Relaxed structures: Pm-3m SrMg(111) on I4/mcm Ba3SiO5(001)

5 cells of SrMg(111) on 3 of Ba3SiO5(001), with [1-21] along [110]; the film is strained by +4.1% and +0.2% in the plane and −0.6% along its normal. The learned potential PET-MAD placed the film on the substrate, for up to three pairs of terminations. DFT then relaxed up to 6 Å on each side of the interface, with the rest of the substrate held and the rest of the film rigid, and the same atoms of each slab alone.

The interface (72 Ba, 25 Mg, 120 O, 24 Si and 25 Sr atoms), relaxed in r2SCAN+rVV10:
266
Lattice="7.2517 7.2517 0 -14.5035 7.2517 0 0 0 50.4" pbc="T T F"
O -7.266 7.24 7.626
O -0.014 7.24 7.626
O 7.238 7.24 7.626
Ba -1.165 1.927 7.689
Ba -6.094 5.317 7.685
Ba 1.157 5.317 7.685
Ba -8.416 9.179 7.689
Ba -1.165 9.179 7.689
Ba -6.094 12.569 7.685
O 0.989 2.771 9.301
O -8.236 4.454 9.285
O -0.985 4.454 9.285
O -6.262 10.022 9.301
O 0.989 10.022 9.301
O -8.236 11.706 9.285
O -11.76 6.19 9.379
O -4.509 6.19 9.379
O 2.743 6.19 9.379
O -9.991 8.317 9.393
O -2.739 8.317 9.393
O 4.512 8.317 9.393
Si 0.001 3.621 10.287
Si -10.877 7.249 10.264
Si -3.626 7.249 10.264
Si 3.626 7.249 10.264
Si -7.25 10.873 10.287
Si 0.001 10.873 10.287
Ba 0.002 0.002 10.41
Ba -3.626 3.628 10.358
Ba 3.626 3.628 10.358
Ba -7.25 7.253 10.41
Ba 0.002 7.253 10.41
Ba -3.626 10.88 10.358
O -0.877 2.658 11.297
O -6.375 4.599 11.285
O 0.876 4.599 11.285
O -9.903 6.378 11.29
O -2.651 6.378 11.29
O 4.601 6.378 11.29
O -11.853 8.111 11.297
O -4.601 8.111 11.297
O 2.65 8.111 11.297
O -8.128 9.91 11.297
O -0.877 9.91 11.297
O -6.375 11.85 11.285
O 0 0 13.099
Ba -2.308 1.318 13.099
Ba 1.318 2.308 13.099
O -3.626 3.626 13.099
O 3.626 3.626 13.099
Ba -8.57 4.944 13.099
Ba -1.318 4.944 13.099
Ba -4.944 5.934 13.099
Ba 2.308 5.933 13.099
O -7.252 7.252 13.099
O 0 7.252 13.099
Ba -9.559 8.57 13.099
Ba -2.308 8.57 13.099
Ba -5.933 9.559 13.099
Ba 1.318 9.559 13.099
O -3.626 10.878 13.099
Ba -8.57 12.196 13.099
Ba -4.944 13.185 13.099
O -0.929 2.697 14.925
O -6.323 4.555 14.925
O 0.929 4.555 14.925
O -9.949 6.323 14.925
O -2.697 6.323 14.925
O 4.555 6.323 14.925
O -11.806 8.181 14.925
O -4.555 8.181 14.925
O 2.697 8.181 14.925
O -8.181 9.949 14.925
O -0.929 9.949 14.925
O -6.323 11.806 14.925
Ba 0 0 15.909
Si -7.252 3.626 15.909
Ba -3.626 3.626 15.909
Si 0 3.626 15.909
Ba 3.626 3.626 15.909
Si -10.878 7.252 15.909
Ba -7.252 7.252 15.909
Si -3.626 7.252 15.909
Ba 0 7.252 15.909
Si 3.626 7.252 15.909
Si -7.252 10.878 15.909
Ba -3.626 10.878 15.909
O 0.929 2.697 16.893
O -8.181 4.555 16.893
O -0.929 4.555 16.893
O -11.806 6.323 16.893
O -4.555 6.323 16.893
O 2.697 6.323 16.893
O -9.949 8.181 16.893
O -2.697 8.181 16.893
O 4.555 8.181 16.893
O -6.323 9.949 16.893
O 0.929 9.949 16.893
O -8.181 11.806 16.893
O 0 0 18.719
Ba -1.318 2.308 18.719
O -3.626 3.626 18.719
O 3.626 3.626 18.719
Ba -5.934 4.944 18.719
Ba 1.318 4.944 18.719
Ba -9.559 5.934 18.719
Ba -2.308 5.934 18.719
Ba 4.944 5.934 18.719
O -7.252 7.252 18.719
O 0 7.252 18.719
Ba -12.196 8.57 18.719
Ba -4.944 8.57 18.719
Ba 2.308 8.57 18.719
Ba -8.57 9.559 18.719
Ba -1.318 9.559 18.719
O -3.626 10.878 18.719
Ba -5.934 12.196 18.719
O 0.929 2.697 20.546
O -8.181 4.555 20.546
O -0.929 4.555 20.546
O -11.806 6.323 20.546
O -4.555 6.323 20.546
O 2.697 6.323 20.546
O -9.949 8.181 20.546
O -2.697 8.181 20.546
O 4.555 8.181 20.546
O -6.323 9.949 20.546
O 0.929 9.949 20.546
O -8.181 11.806 20.546
Ba 0 0 21.53
Si -7.252 3.626 21.53
Ba -3.626 3.626 21.53
Si 0 3.626 21.53
Ba 3.626 3.626 21.53
Si -10.878 7.252 21.53
Ba -7.252 7.252 21.53
Si -3.626 7.252 21.53
Ba 0 7.252 21.53
Si 3.626 7.252 21.53
Si -7.252 10.878 21.53
Ba -3.626 10.878 21.53
O -0.929 2.697 22.513
O -6.323 4.555 22.513
O 0.929 4.555 22.513
O -9.949 6.323 22.513
O -2.697 6.323 22.513
O 4.555 6.323 22.513
O -11.806 8.181 22.513
O -4.555 8.181 22.513
O 2.697 8.181 22.513
O -8.181 9.949 22.513
O -0.929 9.949 22.513
O -6.323 11.806 22.513
Ba 1.297 2.324 24.332
Ba -4.94 5.941 24.325
Ba 2.312 5.95 24.328
Ba -9.559 8.559 24.336
Ba -2.305 8.558 24.322
Ba -8.541 12.184 24.334
Ba -2.325 1.323 24.367
O -3.64 3.617 24.377
Ba -8.556 4.931 24.359
Ba -1.303 4.923 24.355
O -14.501 7.252 24.448
O 0.003 7.256 24.444
Ba -5.936 9.575 24.376
Ba 1.308 9.574 24.373
O -10.875 10.877 24.363
O -3.616 10.895 24.377
Ba -4.928 13.189 24.36
O -7.242 7.253 24.463
O -6.31 4.509 26.135
O 0.975 4.51 26.11
O -2.795 6.239 26.086
O 4.514 6.27 26.126
O -11.774 8.219 26.133
O -8.222 10.014 26.107
O -0.936 2.732 26.151
O -9.982 6.325 26.22
O 2.742 8.184 26.223
O -4.385 8.305 26.178
O -0.982 9.999 26.152
O -6.284 11.758 26.175
Ba 3.632 3.639 26.949
Ba -3.568 10.827 27.035
Ba 0.015 0.016 27.055
Ba -3.688 3.731 27.063
Ba -7.266 7.194 27.093
Si -3.587 7.227 27.136
Ba 0.011 7.278 27.084
Si 0.016 3.647 27.151
Si 3.653 7.203 27.172
Si -10.89 7.304 27.177
Si -7.262 10.856 27.165
Si -0.011 10.88 27.177
O 0.96 2.656 28.047
O -8.19 4.662 28.035
O -0.908 4.69 28.002
O -6.371 9.799 28.031
O 0.933 9.849 28.017
O -4.637 6.41 28.078
O -8.201 11.86 28.055
O 2.742 6.278 28.181
O -11.865 6.466 28.194
O -2.54 7.948 28.161
O 4.65 8.034 28.173
O -9.976 8.251 28.161
Ba 4.904 5.691 29.71
Ba -4.881 8.744 29.701
Ba -12.088 8.884 29.707
Ba 2.506 8.922 29.728
Ba -9.794 5.543 29.773
Ba -2.262 5.681 29.806
O -3.822 3.854 30.248
O -3.371 10.579 30.258
O -10.811 10.882 30.741
Sr -9.13 9.649 31.88
Sr 2.127 4.875 32.032
Sr -4.571 4.287 32.347
Sr -2.545 10.019 32.302
Sr -14.261 7.234 32.746
Mg 0.717 8.533 33.497
Mg -10.701 6.558 33.556
Mg -5.401 7.753 33.625
Mg -0.769 3.401 33.671
Mg -9.388 12.253 34.092
Sr -7.65 5.144 34.842
Sr -1.993 6.627 34.76
Sr 3.982 8.184 34.768
Sr -6.058 11.111 34.76
Sr -12.023 9.518 34.98
Mg -8.579 8.607 35.602
Mg 1.516 5.686 35.657
Mg -4.28 4.213 35.978
Mg -2.851 9.978 35.965
Mg -7.296 14.3 36.076
Sr -0.91 3.244 37.24
Sr -11.039 6.159 37.185
Sr -5.317 7.582 37.226
Sr 0.515 8.995 37.164
Sr -9.673 11.887 37.395
Mg -7.725 5.142 38.376
Mg -1.923 6.592 38.376
Mg 3.878 8.042 38.376
Mg -12.076 9.493 38.376
Mg -6.274 10.943 38.376
Sr -4.354 4.161 39.507
Sr 1.447 5.612 39.507
Sr -8.706 8.512 39.507
Sr -2.904 9.963 39.507
Sr -7.255 14.314 39.507
Mg -0.972 3.191 40.964
Mg -11.124 6.092 40.964
Mg -5.323 7.542 40.964
Mg 0.478 8.993 40.964
Mg -9.674 11.893 40.964
Sr -7.78 5.089 41.954
Sr -1.979 6.539 41.954
Sr 3.822 7.989 41.954
Sr -12.131 9.44 41.954
Sr -6.33 10.89 41.954
Mg -4.474 4.048 42.79
Mg 1.327 5.499 42.79
Mg -8.825 8.399 42.79
Mg -3.024 9.85 42.79
Mg -7.375 14.201 42.79

The strained slab of Pm-3m SrMg(111) alone (25 Mg and 25 Sr atoms), relaxed in r2SCAN+rVV10:
50
Lattice="7.2517 7.2517 0 -14.5035 7.2517 0 0 0 24" pbc="T T F"
Sr -4.207 4.243 6.783
Sr 1.598 5.695 6.783
Sr -8.556 8.596 6.783
Sr -2.753 10.047 6.783
Sr -7.107 14.396 6.783
Mg -0.816 3.277 8.142
Mg -10.967 6.179 8.143
Mg -5.165 7.629 8.142
Mg 0.635 9.079 8.145
Mg -9.517 11.979 8.144
Sr -7.619 5.186 9.208
Sr -1.819 6.634 9.207
Sr 3.983 8.086 9.208
Sr -11.972 9.535 9.208
Sr -6.169 10.985 9.208
Mg -4.263 4.188 10.29
Mg 1.538 5.639 10.29
Mg -8.615 8.54 10.29
Mg -2.811 9.989 10.29
Mg -7.164 14.34 10.29
Sr -0.894 3.211 11.659
Sr -11.047 6.112 11.66
Sr -5.246 7.563 11.659
Sr 0.556 9.013 11.66
Sr -9.597 11.914 11.66
Mg -7.682 5.134 12.771
Mg -1.88 6.584 12.771
Mg 3.921 8.035 12.771
Mg -12.033 9.485 12.771
Mg -6.231 10.935 12.771
Sr -4.311 4.154 13.902
Sr 1.49 5.604 13.902
Sr -8.662 8.505 13.902
Sr -2.861 9.955 13.902
Sr -7.212 14.306 13.902
Mg -0.929 3.184 15.359
Mg -11.081 6.084 15.359
Mg -5.28 7.535 15.359
Mg 0.522 8.985 15.359
Mg -9.631 11.886 15.359
Sr -7.737 5.081 16.349
Sr -1.936 6.531 16.349
Sr 3.866 7.982 16.349
Sr -12.088 9.432 16.349
Sr -6.287 10.883 16.349
Mg -4.431 4.041 17.185
Mg 1.37 5.491 17.185
Mg -8.782 8.392 17.185
Mg -2.981 9.842 17.185
Mg -7.332 14.193 17.185
